Relaxed structures: Li(110) on Ta2C(01−12) (anti-CdI2 structure)

The metal film is strained to fit the substrate, and the learned potential PET-MAD placed it. DFT then relaxed the substrate's upper half and the film's two nearest planes, with the rest of the film rigid.

The strained film alone (32 Li atoms), relaxed in r2SCAN+rVV10:
32
Lattice="0 7.2948 0 -9.3085 0 0 0 0 27.9726" pbc="T T F"
Li -8.321 0.429 15.203
Li -4.791 1.355 15.213
Li -7.138 3.156 15.239
Li -3.658 4.119 15.202
Li -0.125 4.974 15.197
Li -5.99 5.926 15.225
Li -2.448 6.787 15.188
Li -1.361 2.277 15.253
Li -6.575 0.881 17.543
Li -5.372 3.638 17.549
Li -1.893 4.552 17.542
Li -0.74 7.269 17.521
Li -3.071 1.841 17.575
Li -8.883 2.714 17.563
Li -7.725 5.444 17.559
Li -4.21 6.391 17.557
Li -8.283 0.409 19.987
Li -4.792 1.321 19.987
Li -1.301 2.232 19.987
Li -7.119 3.144 19.987
Li -3.628 4.056 19.987
Li -0.138 4.968 19.987
Li -5.955 5.88 19.987
Li -2.465 6.792 19.987
Li -6.537 0.865 22.444
Li -3.046 1.776 22.444
Li -8.864 2.688 22.444
Li -5.374 3.6 22.444
Li -1.883 4.512 22.444
Li -7.701 5.424 22.444
Li -4.21 6.336 22.444
Li -0.719 7.247 22.444

The substrate's slab alone (15 C and 30 Ta atoms), relaxed in r2SCAN+rVV10:
45
Lattice="0 7.2948 0 -9.3085 0 0 0 0 27.9726" pbc="T T F"
Ta -7.756 5.422 5.5
Ta -4.653 5.422 5.5
Ta -1.55 5.422 5.5
C -9.307 3.929 5.597
C -6.204 3.929 5.597
C -3.102 3.929 5.597
Ta -7.756 2.494 6.101
Ta -4.653 2.494 6.101
Ta -1.55 2.494 6.101
Ta -6.205 0.162 7.157
Ta -3.102 0.162 7.157
Ta 0.001 0.162 7.157
C -7.756 5.945 7.527
C -4.653 5.945 7.527
C -1.551 5.945 7.527
Ta -6.205 4.449 7.847
Ta -3.102 4.449 7.847
Ta 0.001 4.449 7.847
Ta -7.757 2.131 8.99
Ta -4.654 2.131 8.99
Ta -1.551 2.131 8.99
C -6.206 0.624 9.308
C -3.103 0.624 9.308
C 0 0.624 9.308
Ta -7.757 6.417 9.619
Ta -4.654 6.417 9.619
Ta -1.551 6.417 9.619
Ta -6.206 4.098 10.765
Ta -3.103 4.098 10.765
Ta 0 4.098 10.765
C -7.757 2.602 11.085
C -4.654 2.602 11.085
C -1.551 2.602 11.085
Ta -6.206 1.089 11.457
Ta -3.103 1.089 11.457
Ta 0 1.089 11.457
Ta -7.757 6.051 12.512
Ta -4.655 6.051 12.512
Ta -1.552 6.051 12.512
C -6.206 4.617 13.013
C -3.103 4.617 13.013
C 0 4.617 13.013
Ta -7.757 3.125 13.11
Ta -4.655 3.125 13.11
Ta -1.552 3.125 13.11

The strained film alone (32 Li atoms), relaxed in r2SCAN+rVV10:
32
Lattice="0 7.2948 0 -9.3085 0 0 0 0 27.9726" pbc="T T F"
Li -8.914 0.547 15.536
Li -5.423 1.459 15.536
Li -1.933 2.371 15.536
Li -7.75 3.283 15.536
Li -4.26 4.195 15.536
Li -0.769 5.106 15.536
Li -6.587 6.018 15.536
Li -3.096 6.93 15.536
Li -1.348 0.084 17.89
Li -7.165 0.995 17.89
Li -3.675 1.907 17.89
Li -0.184 2.819 17.89
Li -6.002 3.731 17.89
Li -2.511 4.643 17.89
Li -8.329 5.555 17.89
Li -4.838 6.466 17.89
Li -8.911 0.543 20.323
Li -5.42 1.455 20.323
Li -1.93 2.367 20.323
Li -7.747 3.279 20.323
Li -4.257 4.191 20.323
Li -0.766 5.102 20.323
Li -6.584 6.014 20.323
Li -3.093 6.926 20.323
Li -1.348 0.087 22.779
Li -7.166 0.999 22.779
Li -3.675 1.911 22.779
Li -0.184 2.823 22.779
Li -6.002 3.735 22.779
Li -2.511 4.646 22.779
Li -8.329 5.558 22.779
Li -4.838 6.47 22.779
